Relaxed structures: Cmcm TlI(001) on I4/mmm Ba2ZrS4(001)

5 cells of TlI(001) on 6 of Ba2ZrS4(001), with [1-10] along [1-10]; the film is strained by +3.5% and −3.4% in the plane and +0.5% along its normal. The learned potential PET-MAD placed the film on the substrate, for up to three pairs of terminations. DFT then relaxed up to 6 Å on each side of the interface, with the rest of the substrate held and the rest of the film rigid, and the same atoms of each slab alone.

The interface (36 Ba, 35 I, 72 S, 35 Tl and 18 Zr atoms), relaxed in r2SCAN+rVV10:
196
Lattice="4.9585 4.9585 0 -14.8754 14.8754 0 0 0 53.76" pbc="T T F"
S -0.006 4.953 6.667
S 4.953 4.953 6.667
S -4.964 9.911 6.667
S -0.006 9.911 6.667
S -9.923 14.87 6.667
S -4.964 14.87 6.667
Ba -2.472 2.478 7.102
Ba -7.431 7.436 7.102
Ba -2.472 7.436 7.102
Ba -12.389 12.395 7.102
Ba -7.431 12.395 7.102
Ba -12.389 17.353 7.102
S 0.006 2.477 9.241
Zr -4.955 4.956 9.205
S -2.478 4.956 9.24
Zr 0.003 4.956 9.205
S 2.48 4.956 9.24
S -4.952 7.435 9.241
S 0.006 7.435 9.241
Zr -9.914 9.915 9.205
S -7.437 9.915 9.24
Zr -4.955 9.915 9.205
S -2.478 9.915 9.24
S -9.911 12.393 9.241
S -4.952 12.393 9.241
Zr -14.872 14.873 9.205
S -12.395 14.873 9.24
Zr -9.914 14.873 9.205
S -7.437 14.873 9.24
S -9.911 17.352 9.241
Ba -2.479 2.479 11.477
Ba 2.479 2.479 11.477
Ba -7.438 7.438 11.477
Ba -2.479 7.438 11.477
Ba -12.396 12.396 11.477
Ba -7.438 12.396 11.477
S 0 0 11.82
S -4.958 4.958 11.82
S 0 4.958 11.82
S -9.917 9.917 11.82
S -4.958 9.917 11.82
S -9.917 14.875 11.82
S -2.479 2.479 14.543
S 2.479 2.479 14.543
S -7.438 7.438 14.543
S -2.479 7.438 14.543
S -12.396 12.396 14.543
S -7.438 12.396 14.543
Ba 0 0 14.886
Ba -4.958 4.958 14.886
Ba 0 4.958 14.886
Ba -9.917 9.917 14.886
Ba -4.958 9.917 14.886
Ba -9.917 14.875 14.886
Zr -2.479 2.479 17.122
S 0 2.479 17.122
Zr 2.479 2.479 17.122
S -2.479 4.959 17.122
S 2.479 4.958 17.122
Zr -7.438 7.438 17.122
S -4.958 7.438 17.122
Zr -2.479 7.438 17.122
S 0 7.438 17.122
S -7.438 9.917 17.122
S -2.479 9.917 17.122
Zr -12.396 12.396 17.122
S -9.917 12.396 17.122
Zr -7.438 12.396 17.122
S -4.958 12.396 17.122
S -12.396 14.875 17.122
S -7.438 14.875 17.122
S -9.917 17.355 17.122
Ba 0 0 19.358
Ba -4.958 4.959 19.358
Ba 0 4.958 19.358
Ba -9.917 9.917 19.358
Ba -4.958 9.917 19.358
Ba -9.917 14.875 19.358
S -2.479 2.479 19.701
S 2.479 2.479 19.701
S -7.438 7.438 19.701
S -2.479 7.438 19.701
S -12.396 12.396 19.701
S -7.438 12.396 19.701
S 0 0 22.425
S -4.958 4.959 22.425
S 0 4.958 22.425
S -9.917 9.917 22.425
S -4.958 9.917 22.425
S -9.917 14.875 22.425
Ba -2.479 2.479 22.768
Ba 2.479 2.479 22.768
Ba -7.438 7.438 22.768
Ba -2.479 7.438 22.768
Ba -12.396 12.396 22.768
Ba -7.438 12.396 22.768
S 0.017 2.478 24.991
Zr 0.007 4.949 25.007
Zr -4.952 4.954 25.024
S -2.475 4.954 25.002
S 2.479 4.958 24.987
S -4.964 7.441 24.984
S 0 7.433 25.034
S -7.441 9.936 25.02
Zr -4.963 9.919 24.985
S -2.483 9.909 25.015
S -4.958 12.395 25.015
S -12.384 14.886 25.035
Zr -9.912 14.887 25.009
S -7.438 14.87 25.007
Zr -4.968 14.883 25.029
S -9.915 17.355 24.978
S -9.923 12.404 25.059
Zr -14.87 14.875 25.058
Ba -2.442 2.446 27.209
Ba 2.5 2.515 27.183
Ba -7.433 7.435 27.181
Ba -2.487 7.419 27.175
Ba -12.431 12.441 27.259
Ba -7.441 12.41 27.255
S 0.022 4.884 27.592
S -4.936 5.005 27.586
S -4.979 9.892 27.604
S -4.992 14.847 27.601
S -9.869 14.972 27.615
S -9.947 19.801 27.565
Tl -4.957 9.788 30.444
I -2.557 12.325 30.538
Tl 0.002 4.775 30.613
Tl -4.859 4.997 30.6
I 2.491 7.284 30.602
I -2.324 7.36 30.569
Tl -5.081 14.795 30.613
Tl -9.725 15.182 30.613
I -12.221 12.833 30.722
I -7.59 12.338 30.778
I 2.69 2.788 33.519
Tl -13.975 14.201 33.683
Tl -10.008 12.378 33.812
I -1.378 4.721 33.888
Tl 1.941 6.39 33.887
I -5.258 6.73 33.859
Tl -2.03 8.479 33.908
Tl -6.04 10.524 33.868
I -4.382 13.592 33.91
I -8.38 15.427 33.909
I -0.847 0.872 36.424
Tl 0.693 3.905 36.426
Tl -3.274 5.888 36.426
I 0.144 7.814 36.424
Tl -7.241 7.872 36.426
I -3.823 9.797 36.424
I -7.789 11.781 36.424
I -11.756 13.764 36.424
Tl -6.249 14.813 36.426
Tl -10.216 16.797 36.426
I 2.483 2.537 39.048
I -1.484 4.52 39.048
Tl 1.936 6.441 39.045
I -5.451 6.503 39.048
Tl -2.031 8.425 39.045
Tl -5.998 10.408 39.045
Tl -9.965 12.392 39.045
I -4.459 13.445 39.048
Tl -13.932 14.375 39.045
I -8.426 15.429 39.048
I -0.847 0.872 41.667
Tl 0.693 3.905 41.668
Tl -3.274 5.888 41.668
I 0.144 7.814 41.667
Tl -7.241 7.872 41.668
I -3.823 9.797 41.667
I -7.789 11.781 41.667
I -11.756 13.764 41.667
Tl -6.249 14.813 41.668
Tl -10.216 16.797 41.668
I 2.454 2.491 44.407
I -1.513 4.474 44.407
Tl 1.917 6.387 44.435
I -5.48 6.458 44.407
Tl -2.05 8.37 44.435
Tl -6.017 10.354 44.435
Tl -9.983 12.337 44.435
I -4.488 13.4 44.407
Tl -13.95 14.321 44.435
I -8.455 15.383 44.407
Tl 0.597 3.741 46.957
I 3.984 5.572 47.017
Tl -3.37 5.725 46.957
I 0.017 7.556 47.017
Tl -7.337 7.708 46.957
I -3.95 9.539 47.017
I -7.917 11.523 47.017
I -11.883 13.506 47.017
Tl -6.345 14.65 46.957
Tl -10.312 16.633 46.957

The strained slab of Cmcm TlI(001) alone (35 I and 35 Tl atoms), relaxed in r2SCAN+rVV10:
70
Lattice="4.9585 4.9585 0 -14.8754 14.8754 0 0 0 30.24" pbc="T T F"
Tl 0.743 3.852 7.248
I 3.96 5.567 7.187
I 0.016 7.552 7.189
I -3.941 9.558 7.198
I -7.904 11.562 7.2
I -11.884 13.544 7.197
Tl -3.283 5.715 7.27
Tl -7.282 7.661 7.275
Tl -6.298 14.612 7.28
Tl -10.239 16.649 7.272
Tl -9.996 12.351 9.745
Tl -13.952 14.342 9.749
I -1.449 4.452 9.773
I -5.421 6.421 9.772
Tl 1.939 6.421 9.779
Tl -2.051 8.38 9.764
Tl -6.027 10.36 9.752
I -4.433 13.363 9.775
I -8.404 15.355 9.78
I -12.376 17.341 9.777
I -0.822 0.865 12.502
Tl 0.718 3.898 12.504
Tl -3.249 5.881 12.504
I 0.17 7.807 12.502
Tl -7.216 7.864 12.504
I -3.797 9.79 12.502
I -7.764 11.773 12.502
I -11.73 13.757 12.502
Tl -6.224 14.806 12.504
Tl -10.191 16.79 12.504
I 2.509 2.53 15.126
I -1.458 4.513 15.126
Tl 1.961 6.434 15.123
I -5.425 6.496 15.126
Tl -2.006 8.418 15.123
Tl -5.972 10.401 15.123
Tl -9.939 12.384 15.123
I -4.433 13.438 15.126
Tl -13.906 14.368 15.123
I -8.4 15.421 15.126
I -0.822 0.865 17.744
Tl 0.718 3.898 17.746
Tl -3.249 5.881 17.746
I 0.17 7.807 17.744
Tl -7.216 7.864 17.746
I -3.797 9.79 17.744
I -7.764 11.773 17.744
I -11.73 13.757 17.744
Tl -6.224 14.806 17.746
Tl -10.191 16.79 17.746
I 2.48 2.484 20.485
I -1.487 4.467 20.485
Tl 1.943 6.38 20.513
I -5.454 6.451 20.485
Tl -2.024 8.363 20.513
Tl -5.991 10.347 20.513
Tl -9.958 12.33 20.513
I -4.462 13.393 20.485
Tl -13.925 14.313 20.513
I -8.429 15.376 20.485
Tl 0.623 3.734 23.035
Tl -3.344 5.717 23.035
Tl -7.311 7.701 23.035
Tl -6.319 14.643 23.035
Tl -10.286 16.626 23.035
I 4.009 5.565 23.095
I 0.043 7.549 23.095
I -3.924 9.532 23.095
I -7.891 11.515 23.095
I -11.858 13.499 23.095
